Relaxed structures: C2/m Sc2Si2O7(110) on P21/c ZrO2(110)

3 cells of Sc2Si2O7(110) on 2 of ZrO2(110), with [1-10] along [001]; the film is strained by +4.7% and −0.7% in the plane and −1.6% along its normal. The learned potential PET-MAD placed the film on the substrate, for up to three pairs of terminations. DFT then relaxed up to 6 Å on each side of the interface, with the rest of the substrate held and the rest of the film rigid, and the same atoms of each slab alone.

The interface (164 O, 24 Sc, 24 Si and 40 Zr atoms), relaxed in r2SCAN+rVV10:
252
Lattice="5.3182 0 0 -1.6613 14.559 0 0 0 50.4" pbc="T T F"
O 2.781 4.173 6.653
O 0.261 4.269 6.707
O -0.569 11.549 6.707
O 1.95 11.453 6.653
O 3.083 7.166 6.783
O 2.252 14.445 6.783
O 1.305 0.494 6.989
Zr 1.434 2.585 7.026
O 0.474 7.774 6.989
Zr 0.604 9.865 7.026
Zr 1.537 5.926 7.153
Zr 0.707 13.206 7.153
O -0.242 2.266 8.148
O -1.073 9.546 8.148
Zr 4.104 4.085 8.28
Zr 3.273 11.365 8.28
Zr 4.939 0.221 8.434
Zr 4.108 7.501 8.434
O 2.435 2.708 8.677
O 0.057 5.817 8.743
O 1.604 9.987 8.677
O -0.774 13.097 8.743
O 2.694 5.721 8.859
O 1.864 13.001 8.859
O 3.739 0.65 10.207
O 2.908 7.93 10.207
O 1.086 0.74 10.288
O 0.255 8.019 10.288
O 4.097 3.644 10.377
O 3.266 10.924 10.377
Zr 1.443 6.253 10.518
Zr 0.613 13.533 10.518
Zr 2.371 2.401 10.722
Zr 1.54 9.68 10.722
O 1.438 4.216 10.962
O 0.607 11.496 10.962
O -0.305 5.966 11.691
O -1.136 13.246 11.691
Zr 4.959 0.512 11.999
Zr 4.128 7.791 11.999
Zr -0.304 3.964 12.192
Zr -1.135 11.244 12.192
O 2.354 6.591 12.298
O 1.523 13.871 12.298
O 0.927 2.185 12.407
O 0.097 9.465 12.407
O 3.587 2.24 12.46
O 2.756 9.519 12.46
O 3.727 4.419 13.853
O 1.068 4.474 13.906
O 2.897 11.699 13.853
O 0.238 11.753 13.906
O 4.96 0.068 14.015
O 4.129 7.347 14.015
Zr 2.3 2.695 14.121
Zr 1.469 9.974 14.121
Zr 2.355 6.147 14.314
Zr 1.524 13.427 14.314
O 2.301 0.693 14.622
O 1.47 7.972 14.622
O 0.525 2.43 15.329
O -0.305 9.709 15.329
Zr -0.359 4.255 15.638
Zr -1.19 11.535 15.638
Zr 0.526 0.428 15.83
Zr -0.304 7.708 15.83
O 3.184 3.055 15.937
O 2.354 10.335 15.937
O 0.927 5.928 16.045
O 0.097 13.208 16.045
O 3.587 5.983 16.098
O 2.756 13.263 16.098
O 1.899 0.938 17.544
O 4.558 0.883 17.491
O 1.068 8.217 17.544
O 3.727 8.162 17.491
O -0.358 3.811 17.653
O -1.189 11.09 17.653
Zr 2.3 6.438 17.759
Zr 1.469 13.717 17.759
Zr 3.185 2.611 17.952
Zr 2.355 9.89 17.952
O 2.301 4.436 18.261
O 1.47 11.716 18.261
O 0.52 6.169 18.94
O -0.363 13.45 18.934
Zr 0.455 0.737 19.282
Zr -0.351 7.988 19.257
Zr -0.298 11.457 19.447
Zr 0.538 4.158 19.452
O 3.186 6.818 19.597
O 2.24 14.18 19.616
O 1.774 2.39 19.689
O 0.94 9.637 19.658
O 4.408 2.463 19.759
O 3.604 9.746 19.75
O 4.589 4.649 21.084
O 1.092 11.875 21.06
O 3.687 11.978 21.115
O 1.921 4.742 21.158
O 0.417 0.29 21.27
O -0.287 7.519 21.294
Zr 2.299 10.19 21.384
Zr 3.149 2.948 21.474
Zr 3.267 6.363 21.636
Zr 2.26 13.689 21.622
O 2.365 8.191 21.921
O 3.185 1.053 22.189
O 1.228 2.646 22.428
O 0.497 9.895 22.563
Zr 0.542 4.534 22.818
Zr -0.405 11.685 22.76
O 0.593 13.429 22.827
Zr 1.221 0.67 23.078
Zr 0.622 7.863 23.058
O 3.12 10.619 23.232
O 3.86 3.703 23.333
O 1.899 6.117 23.346
O 4.574 6.131 23.419
O 3.297 13.852 23.529
O -0.704 8.37 24.636
O 0.066 1.708 24.717
O 1.402 4.037 24.76
Sc 3.245 5.047 24.801
O -0.585 11.768 24.825
O 1.754 8.8 24.992
O 0.464 14.339 25.113
Sc 4.109 0.193 25.23
Sc 3.369 10.046 25.175
Si 0.505 2.993 25.635
Si 0.414 8.481 25.835
Si -0.293 13.047 25.773
O 4.589 3.909 26.191
O 3.642 13.636 26.415
O 0.674 7.144 26.711
O -0.363 9.62 26.65
O 1.419 2.42 26.819
O 3.07 5.916 26.892
O 0.555 12.427 26.961
O 3.78 1.103 27.12
O 2.64 10.752 27.111
Si 1.899 6.688 27.742
Si 2.54 1.875 27.861
Si 1.511 11.59 27.957
Sc 4.517 4.707 28.158
Sc 4.061 9.581 28.399
Sc 3.495 14.4 28.354
O 2.416 8.078 28.496
O 3.026 3.244 28.637
O 1.677 0.772 28.738
O 1.074 5.593 28.666
O 2.077 12.906 28.783
O 0.58 10.602 28.903
O 0.198 3.356 29.734
O 3.57 5.814 29.689
O 4.12 0.934 29.76
O -0.349 8.214 29.756
O 3.028 10.616 29.788
O -0.861 13.063 29.783
Sc 2.034 4.337 30.161
Sc 1.481 9.19 30.161
Sc 0.927 14.043 30.161
Si 4.622 2.26 30.577
Si 4.069 7.113 30.577
Si 3.515 11.966 30.577
O 3.406 3.068 31.321
O 2.852 7.921 31.321
O 2.299 12.774 31.321
O 0.23 1.605 31.725
O -0.323 6.458 31.725
O -0.877 11.311 31.725
O 2.382 0.143 32.115
O 1.829 4.996 32.115
O 1.275 9.849 32.115
Si 1.168 0.95 32.864
Si 0.614 5.803 32.864
Si 0.061 10.656 32.864
Sc 3.2 3.727 33.276
Sc 2.646 8.58 33.276
Sc 2.093 13.433 33.276
O 1.658 2.286 33.691
O -0.298 4.707 33.696
O 1.105 7.139 33.691
O -0.852 9.56 33.696
O 0.551 11.992 33.691
O -1.406 14.413 33.696
O 4.142 2.4 34.753
O 2.185 4.825 34.756
O 3.588 7.253 34.753
O 1.631 9.678 34.756
O 3.034 12.106 34.753
O 1.077 14.531 34.756
Sc 0.639 3.384 35.17
Sc 0.086 8.237 35.17
Sc -0.468 13.09 35.17
Si 3.227 1.307 35.586
Si 2.674 6.16 35.586
Si 2.12 11.013 35.586
O 2.011 2.115 36.33
O 1.457 6.968 36.33
O 0.903 11.821 36.33
O 4.153 0.652 36.734
O 3.6 5.505 36.734
O 3.046 10.358 36.734
O 0.434 4.043 37.124
O -0.12 8.896 37.124
O -0.674 13.749 37.124
Si 4.537 4.85 37.873
Si 3.984 9.703 37.873
Si 3.43 14.556 37.873
Sc 1.805 2.774 38.285
Sc 1.251 7.627 38.285
Sc 0.698 12.48 38.285
O 0.263 1.333 38.7
O 3.625 3.754 38.705
O -0.29 6.186 38.7
O 3.071 8.607 38.705
O -0.844 11.039 38.7
O 2.517 13.46 38.705
O 2.753 1.446 39.658
O 2.199 6.299 39.658
O 1.645 11.152 39.658
O 0.828 3.844 39.825
O 0.274 8.697 39.825
O -0.28 13.55 39.825
Sc 4.548 2.414 40.166
Sc 3.995 7.267 40.166
Sc 3.441 12.12 40.166
Si 1.914 0.359 40.568
Si 1.36 5.212 40.568
Si 0.806 10.065 40.568
O 0.655 1.136 41.28
O 0.101 5.989 41.28
O -0.453 10.842 41.28
O 2.422 4.766 41.692
O 1.868 9.619 41.692
O 1.314 14.472 41.692
O 4.196 2.863 42.184
O 3.643 7.716 42.184
O 3.089 12.569 42.184
Si 3.075 3.883 42.911
Si 2.521 8.736 42.911
Si 1.967 13.589 42.911
Sc 0.284 1.731 43.136
Sc -0.27 6.584 43.136
Sc -0.823 11.437 43.136
O 1.889 2.947 43.529
O 1.335 7.8 43.529
O 0.782 12.653 43.529
O 4.526 0.105 43.749
O 3.972 4.959 43.749
O 3.419 9.812 43.749

The strained slab of C2/m Sc2Si2O7(110) alone (84 O, 24 Sc and 24 Si atoms), relaxed in r2SCAN+rVV10:
132
Lattice="5.3182 0 0 -1.6613 14.559 0 0 0 33.6" pbc="T T F"
O -0.159 2.16 7.281
O -0.713 7.013 7.281
O -1.267 11.867 7.281
O 1.929 4.16 7.506
O 1.375 9.013 7.506
O 0.822 13.866 7.506
Sc 4.086 0.536 7.881
Sc 3.533 5.389 7.881
Sc 2.979 10.242 7.881
Si 0.738 3.232 8.121
Si 0.185 8.085 8.121
Si -0.369 12.938 8.121
O -0.38 4.262 8.841
O -0.933 9.115 8.841
O -1.487 13.968 8.841
O 1.375 2.349 9.345
O 0.822 7.202 9.345
O 0.268 12.055 9.345
O 3.71 1.125 9.737
O 3.156 5.978 9.737
O 2.602 10.831 9.737
Si 2.455 1.905 10.454
Si 1.902 6.758 10.454
Si 1.348 11.611 10.454
Sc 4.593 4.702 10.858
Sc 4.039 9.555 10.858
Sc 3.485 14.408 10.858
O 2.992 3.27 11.193
O 2.438 8.123 11.193
O 1.884 12.976 11.193
O 1.625 0.816 11.372
O 1.071 5.669 11.372
O 0.517 10.522 11.372
O 4.119 0.932 12.328
O 0.19 3.357 12.308
O 3.565 5.785 12.328
O -0.364 8.21 12.308
O 3.011 10.638 12.328
O -0.918 13.063 12.308
Sc 2.027 4.339 12.736
Sc 1.473 9.192 12.736
Sc 0.919 14.045 12.736
Si 4.615 2.262 13.152
Si 4.061 7.115 13.152
Si 3.507 11.968 13.152
O 3.399 3.071 13.896
O 2.845 7.924 13.896
O 2.291 12.777 13.896
O 0.223 1.607 14.3
O -0.331 6.46 14.3
O -0.885 11.313 14.3
O 2.375 0.145 14.69
O 1.821 4.998 14.69
O 1.267 9.851 14.69
Si 1.161 0.952 15.439
Si 0.607 5.805 15.439
Si 0.053 10.658 15.439
Sc 3.193 3.73 15.851
Sc 2.639 8.582 15.851
Sc 2.085 13.436 15.851
O 1.651 2.288 16.266
O -0.306 4.71 16.271
O 1.097 7.141 16.266
O -0.86 9.562 16.271
O 0.543 11.994 16.266
O -1.413 14.416 16.271
O 4.135 2.403 17.328
O 2.178 4.827 17.331
O 3.581 7.256 17.328
O 1.624 9.68 17.331
O 3.027 12.109 17.328
O 1.07 14.533 17.331
Sc 0.632 3.386 17.745
Sc 0.078 8.239 17.745
Sc -0.476 13.092 17.745
Si 3.22 1.309 18.161
Si 2.666 6.162 18.161
Si 2.112 11.015 18.161
O 2.004 2.118 18.905
O 1.45 6.971 18.905
O 0.896 11.824 18.905
O 4.146 0.654 19.309
O 3.592 5.507 19.309
O 3.038 10.36 19.309
O 0.426 4.045 19.699
O -0.128 8.898 19.699
O -0.682 13.751 19.699
Si 5.084 -0.001 20.448
Si 4.53 4.852 20.448
Si 3.976 9.705 20.448
Sc 1.797 2.777 20.86
Sc 1.244 7.63 20.86
Sc 0.69 12.483 20.86
O 0.256 1.335 21.275
O 3.617 3.757 21.28
O -0.298 6.188 21.275
O 3.063 8.61 21.28
O -0.852 11.041 21.275
O 2.51 13.463 21.28
O 2.745 1.448 22.233
O 2.191 6.301 22.233
O 1.638 11.154 22.233
O 0.82 3.846 22.4
O 0.266 8.699 22.4
O -0.287 13.552 22.4
Sc 4.541 2.416 22.741
Sc 3.987 7.269 22.741
Sc 3.433 12.123 22.741
Si 1.906 0.361 23.143
Si 1.352 5.214 23.143
Si 0.798 10.067 23.143
O 0.647 1.138 23.855
O 0.093 5.991 23.855
O -0.46 10.844 23.855
O 2.414 4.769 24.267
O 1.86 9.622 24.267
O 1.307 14.475 24.267
O 4.189 2.865 24.759
O 3.635 7.718 24.759
O 3.081 12.571 24.759
Si 3.067 3.885 25.486
Si 2.514 8.738 25.486
Si 1.96 13.591 25.486
Sc 0.277 1.733 25.71
Sc -0.277 6.586 25.71
Sc -0.831 11.439 25.71
O 1.882 2.95 26.104
O 1.328 7.803 26.104
O 0.774 12.656 26.104
O 4.519 0.108 26.325
O 3.965 4.961 26.325
O 3.411 9.814 26.325
